Relaxed structures: amorphous Fe64B21P15

A learned potential made each cell by melting and quenching, and DFT then relaxed it at 0 K.

A cell of the glass, with its volume free (21 B, 64 Fe and 15 P atoms), relaxed in r2SCAN:
100
Lattice="10.1356 0 0 0 10.1356 0 0 0 10.1356" pbc="T T T"
P 7.977 7.084 0.004
Fe 9.108 5.131 0.093
B 9.008 0.023 0.207
Fe 6.111 8.367 0.164
Fe 7.057 0.623 0.535
Fe 7.396 3.331 0.541
Fe 2.922 1.536 0.818
Fe 5.172 2.38 0.793
Fe 0.666 0.644 0.862
Fe 0.289 3.034 0.895
P 0.938 5.546 0.921
B 8.82 1.66 1.025
Fe 5.02 4.836 1.036
Fe 1.965 7.572 1.063
P 4.939 0.024 1.283
Fe 2.636 4.047 1.26
Fe 8.218 8.679 1.473
B 3.271 6.018 1.597
Fe 6.914 6.079 1.64
Fe 4.684 7.523 1.732
B 0.15 8.862 1.97
Fe 2.867 9.54 1.972
P 8.457 4.615 2.192
Fe 9.559 6.825 2.176
P 7.239 1.755 2.534
Fe 9.144 0.555 2.679
B 1.032 0.026 2.8
P 4.147 3.227 2.767
B 3.022 7.288 2.904
Fe 6.485 9.779 2.917
Fe 6.414 3.764 2.994
Fe 1.628 5.839 2.96
Fe 1.917 1.855 3.105
P 0.911 3.824 3.063
P 6.845 7.594 3.118
Fe 4.373 1.021 3.376
Fe 4.287 5.553 3.401
Fe 9.021 2.94 3.623
Fe 1.405 8.32 3.551
Fe 4.252 8.536 3.973
Fe 8.971 8.631 3.979
B 2.537 10.113 3.996
Fe 8.052 5.742 4.135
B 0.17 6.788 4.191
Fe 0.487 0.338 4.798
Fe 7.724 0.791 4.79
Fe 2.734 3.98 4.767
B 5.703 10.055 4.84
P 5.904 4.896 4.891
Fe 0.267 4.908 5.03
P 0.62 2.651 5.146
Fe 2.376 6.662 5.096
Fe 6.741 8.267 5.212
B 4.039 0.153 5.276
B 0.498 8.43 5.439
Fe 7.29 3.311 5.632
Fe 2.508 1.423 5.699
Fe 4.688 6.662 5.714
Fe 5.311 1.855 5.803
Fe 2.543 8.985 5.798
Fe 9.111 7.08 5.882
B 4.79 8.82 6.047
P 8.735 4.914 6.379
Fe 9.026 9.511 6.517
Fe 6.832 6.081 6.668
P 1.179 5.788 6.763
B 1.037 9.913 6.797
Fe 6.519 10.013 6.888
P 7.865 1.625 7.041
P 3.616 2.859 6.999
Fe 0 1.592 7.054
Fe 1.48 3.51 7.124
B 7.621 8.045 7.055
Fe 3.279 5.128 7.179
Fe 5.461 4.131 7.284
Fe 0.785 7.86 7.432
Fe 4.092 0.162 7.488
Fe 3.322 7.56 7.553
B 4.939 6.122 7.771
Fe 5.668 8.033 7.879
B 2.208 9.335 8.079
Fe 7.79 3.892 8.152
Fe 8.782 6.67 8.163
Fe 2.232 1.324 8.588
Fe 6.162 1.841 8.594
P 10.022 3.63 8.696
Fe 0.18 9.977 8.674
Fe 7.897 9.167 8.834
B 5.725 9.966 8.909
Fe 1.489 5.757 8.96
Fe 8.872 1.785 9.166
Fe 3.686 3.41 9.235
Fe 6.347 5.736 9.238
B 2.053 7.875 9.164
B 4.372 1.097 9.4
B 5.854 3.763 9.37
Fe 3.866 6.438 9.644
Fe 3.809 9.101 9.697
Fe 10.084 8.071 10.011
B 1.824 9.503 9.971

A cell of the glass, with its volume free (21 B, 64 Fe and 15 P atoms), relaxed in r2SCAN:
100
Lattice="10.1283 0 0 0 10.1283 0 0 0 10.1283" pbc="T T T"
Fe 0.897 3.488 0.284
P 5.327 4.86 0.286
Fe 1.692 9.657 0.27
Fe 6.39 9.683 0.308
Fe 10.078 1.01 0.6
P 9.479 6.755 0.769
Fe 8.76 9.082 0.81
B 6.039 1.582 0.896
B 9.032 2.844 0.862
Fe 7.06 3.467 0.909
Fe 3.138 4.339 0.904
Fe 7.269 5.873 0.998
B 6.843 7.833 1.04
Fe 1.417 5.975 1.201
B 2.519 7.773 1.153
Fe 2.37 1.736 1.301
Fe 4.689 8.155 1.493
Fe 7.766 1.105 1.948
Fe 9.376 4.738 2.048
Fe 0.703 8.241 2.223
Fe 2.915 9.566 2.298
B 1.089 0.426 2.44
Fe 5.046 4.814 2.433
Fe 4.99 0.663 2.543
P 4.021 2.828 2.519
Fe 0.127 2.299 2.593
B 8.269 3.087 2.55
P 1.461 4.032 2.57
Fe 8.512 7.305 2.75
P 6.144 6.803 2.818
Fe 6.691 9.027 2.83
Fe 6.287 2.567 3.135
Fe 3 7.135 3.135
Fe 9.337 10.004 3.22
Fe 7.273 4.748 3.456
B 4.585 8.677 3.49
Fe 0.902 5.905 3.68
Fe 2.442 1.724 3.761
B 6.841 0.76 3.927
Fe 3.092 4.265 4.138
Fe 1.464 9.422 4.276
B 0.476 1.208 4.445
Fe 8.676 2.124 4.371
P 8.968 5.695 4.467
P 3.626 10.122 4.494
Fe 4.709 6.099 4.577
P 5.393 3.925 4.654
P 7.847 9.191 4.722
B 1.604 7.473 4.833
Fe 7.123 7.084 4.861
Fe 9.652 7.768 4.96
Fe 0.937 3.209 5.118
B 2.643 6.084 5.059
Fe 4.827 1.732 5.248
Fe 5.68 9.358 5.275
Fe 3.523 8.096 5.491
B 2.928 2.755 5.644
Fe 9.631 10.002 5.845
Fe 7.237 1.219 5.958
P 9.057 3.856 5.982
Fe 1.99 0.785 6.147
B 5.505 7.239 6.083
Fe 0.774 5.91 6.157
Fe 6.227 5.169 6.325
B 4.201 0.143 6.652
Fe 2.695 4.604 6.67
Fe 1.379 8.417 6.696
Fe 9.922 1.879 6.917
Fe 7.722 8.74 6.943
B 1.805 2.714 7.013
P 5.743 3.035 7.007
Fe 8.461 5.823 7.016
Fe 3.772 2.111 7.469
P 9.684 7.616 7.464
Fe 4.897 8.475 7.538
B 8.3 0.634 7.623
B 5.011 6.29 7.569
B 6.627 7.026 7.628
Fe 7.9 2.993 7.797
Fe 3.02 6.855 7.796
Fe 6.003 0.568 7.88
Fe 0.397 3.972 7.879
Fe 2.809 9.685 8.076
Fe 10.098 9.821 8.434
Fe 4.162 4.682 8.573
Fe 6.711 5.052 8.644
B 6.547 8.611 8.617
Fe 1.492 1.592 8.771
B 7.886 9.646 8.9
P 1.911 5.267 9.044
B 9.629 2.541 9.162
Fe 8.2 7.411 9.152
Fe 5.619 2.597 9.279
Fe 1.142 7.546 9.4
P 3.315 2.647 9.545
Fe 5.55 7.064 9.531
Fe 8.915 4.685 9.59
P 3.559 8.236 9.637
Fe 7.869 1.435 9.67
Fe 4.198 0.576 10.085

A cell of the glass, with its volume free (21 B, 64 Fe and 15 P atoms), relaxed in r2SCAN:
100
Lattice="10.1662 0 0 0 10.1662 0 0 0 10.1662" pbc="T T T"
Fe 8.185 6.436 0.247
Fe 7.418 3.905 0.364
B 4.934 7.956 0.447
Fe 1.162 4.136 0.599
Fe 8.668 8.676 0.57
P 2.415 10.147 0.637
B 2.511 5.623 0.758
Fe 0.572 6.656 0.793
P 6.278 5.867 0.926
Fe 5.963 9.644 1.113
Fe 4.269 1.205 1.211
Fe 9.374 2.512 1.316
Fe 1.676 1.929 1.531
Fe 3.534 3.746 1.512
B 9.369 0.214 1.587
Fe 6.536 1.972 1.596
Fe 4.228 6.309 1.559
B 2.304 7.184 1.749
Fe 0.859 8.813 1.825
Fe 3.678 8.794 1.783
B 7.678 0.047 1.881
B 9.242 7.257 1.976
Fe 9.432 5.091 2.306
B 7.825 3.381 2.499
B 0.789 3.586 2.597
Fe 5.766 4.43 2.55
Fe 1.96 5.342 2.693
Fe 7.448 6.893 2.742
B 0.257 0.341 2.961
P 4.622 2.445 3.062
Fe 2.354 0.433 3.314
Fe 8.464 1.331 3.309
B 0.469 2.028 3.283
Fe 8.908 8.94 3.296
Fe 6.163 0.279 3.442
P 4.036 5.554 3.642
Fe 2.577 7.679 3.712
Fe 0.224 6.91 3.795
Fe 2.475 3.137 3.932
P 7.54 4.956 3.877
P 4.183 9.276 3.896
B 0.853 9.123 4.006
Fe 9.273 3.412 4.096
Fe 6.578 2.809 4.151
B 0.702 4.737 4.2
P 6.676 8.214 4.446
Fe 0.233 0.749 4.977
Fe 4.443 1.711 5.146
Fe 2.363 5.417 5.139
Fe 8.32 6.86 5.194
Fe 4.482 7.143 5.317
B 6.533 1.097 5.425
Fe 4.734 4.29 5.448
Fe 8.044 9.769 5.376
Fe 2.545 9.459 5.519
P 2.277 1.565 5.679
Fe 0.85 3.305 5.842
Fe 5.368 9.583 5.754
Fe 8.311 2.075 5.893
P 1.936 7.4 5.993
Fe 0.016 8.633 5.981
Fe 7.124 4.477 6.065
B 6.118 2.691 6.181
Fe 0.107 5.869 6.229
B 9.375 0.464 6.716
P 9.122 3.829 6.938
P 2.715 4.068 6.905
B 5.5 1.225 7.016
P 5.564 5.922 7.004
Fe 6.813 7.919 6.965
B 8.89 7.401 7.106
Fe 3.547 0.588 7.396
Fe 7.34 0.368 7.511
Fe 1.091 0.918 7.498
Fe 4.178 8.077 7.494
Fe 4.593 3.028 7.636
Fe 2.646 6.197 7.655
B 5.418 9.719 7.813
Fe 8.207 5.57 7.968
Fe 1.808 8.911 8.142
Fe 6.999 2.942 8.187
Fe 0.705 4.305 8.238
Fe 9.24 9.275 8.249
Fe 9.214 1.954 8.267
Fe 0.214 6.939 8.521
B 8.197 7.548 8.718
Fe 5.164 6.527 9.145
Fe 5.601 1.14 9.206
Fe 3.441 4.603 9.277
Fe 6.545 8.692 9.251
Fe 3.02 1.993 9.411
B 1.635 5.699 9.413
P 0.817 2.415 9.474
Fe 4.095 9.486 9.463
Fe 2.807 7.44 9.833
B 0.51 8.468 9.83
P 5.22 3.264 9.934
P 9.406 4.758 9.943
Fe 0.361 0.322 9.995
Fe 7.921 0.807 9.965

A cell of the glass, with its volume free (21 B, 64 Fe and 15 P atoms), relaxed in r2SCAN:
100
Lattice="10.1415 0 0 0 10.1415 0 0 0 10.1415" pbc="T T T"
Fe 2.069 1.018 0.004
Fe 5.378 8.09 0.428
Fe 7.964 1.927 0.541
Fe 3.007 4.67 0.615
P 0.814 5.091 0.794
Fe 8.711 9.813 1.045
P 5.838 2.015 1.067
Fe 8.469 6.663 1.123
Fe 2.338 7.173 1.125
Fe 6.518 4.287 1.216
Fe 4.083 0.571 1.334
B 2.561 2.438 1.339
B 6.535 6.608 1.361
P 0.184 8.244 1.362
B 7.205 8.32 1.446
Fe 4.671 5.883 1.758
B 3.973 8.491 1.895
Fe 0.432 1.929 2.05
Fe 6.466 0.037 2.14
P 8.481 3.228 2.153
Fe 2.155 9.51 2.193
Fe 4.282 3.113 2.283
Fe 9.845 4.664 2.569
B 2.707 5.681 2.56
Fe 1.952 3.811 2.664
Fe 5.786 7.82 2.934
Fe 7.308 5.562 3.034
Fe 8.517 8.51 3.08
B 4.969 1.37 3.155
Fe 6.649 2.662 3.231
B 5.557 4.391 3.238
Fe 8.372 0.939 3.376
P 0.34 0.149 3.52
Fe 2.706 1.44 3.507
Fe 0.768 8.042 3.548
P 9.309 6.461 3.559
Fe 3.169 7.426 3.627
Fe 4.409 9.614 3.732
Fe 3.85 4.987 4.042
B 6.852 9.29 4.048
B 0.452 3.642 4.131
Fe 1.285 5.657 4.277
Fe 4.692 2.772 4.839
P 2.433 3.558 4.841
P 4.965 6.697 4.909
Fe 7.175 7.251 4.889
Fe 6.147 0.823 4.958
Fe 0.098 1.801 5.109
P 7.977 2.557 5.105
Fe 6.477 4.667 5.099
Fe 9.047 4.774 5.105
Fe 1.868 9.566 5.056
B 1.734 7.403 5.344
Fe 8.356 9.715 5.525
Fe 9.585 7.547 5.69
P 4.005 0.184 5.834
Fe 3.589 8.121 6.096
Fe 2.386 1.825 6.208
Fe 3.03 5.785 6.264
B 0.918 6.037 6.314
B 7.797 5.966 6.344
Fe 0.892 3.953 6.451
P 0.318 9.984 6.768
P 5.554 3.641 6.874
Fe 7.127 1.809 7.061
Fe 5.663 5.972 7.062
Fe 7.877 4.1 7.194
P 6.77 9.83 7.208
Fe 7.565 7.705 7.339
Fe 1.215 7.794 7.344
Fe 4.621 1.655 7.406
Fe 9.457 5.863 7.6
Fe 2.505 10.062 7.697
Fe 0.622 1.744 7.99
B 3.096 8.075 8.04
Fe 4.875 9.081 8.025
Fe 3.635 4.089 8.088
B 9.962 3.823 8.171
B 9.404 7.97 8.227
Fe 8.714 0.158 8.334
B 2.736 1.954 8.355
Fe 1.602 5.44 8.4
P 8.543 2.502 8.644
B 5.872 7.453 8.567
Fe 6.278 3.304 9.042
B 3.882 0.646 9.142
Fe 4.058 6.476 9.081
B 8.476 6.721 9.16
B 2.101 7.369 9.192
Fe 6.019 0.565 9.403
Fe 0.705 9.223 9.358
Fe 1.488 3.296 9.536
Fe 6.589 5.869 9.523
Fe 7.462 8.569 9.534
Fe 0.253 6.902 9.775
Fe 4.061 2.603 9.913
Fe 8.918 4.596 9.873
B 4.866 4.69 9.886
Fe 3.279 8.965 9.974
P 10.031 1.119 10.078
